Relaxed crystal structures

LuPtF7 (P21/c), relaxed in r2SCAN:
{"group": "P2_1/c", "cell": {"a": 8.657, "b": 5.387, "c": 11.733, "beta": 117.44}, "sites": [["Lu", "4e", 0.1857, 0.2384, 0.264], ["Pt", "4e", 0.2712, 0.741, 0.0425], ["F", "4e", 0.0198, 0.7473, 0.9491], ["F", "4e", 0.033, 0.5923, 0.7316], ["F", "4e", 0.2544, 0.553, 0.1774], ["F", "4e", 0.2725, 0.0669, 0.4565], ["F", "4e", 0.2779, 0.0394, 0.1367], ["F", "4e", 0.2951, 0.5644, 0.4127], ["F", "4e", 0.4773, 0.2219, 0.3599]]}

LuGaBr (P-3m1), relaxed in r2SCAN:
{"group": "P-3m1", "cell": {"a": 4.023, "c": 10.915}, "sites": [["Lu", "2c", 0, 0, 0.1834], ["Ga", "2d", "1/3", "2/3", 0.0345], ["Br", "2d", "1/3", "2/3", 0.6567]]}
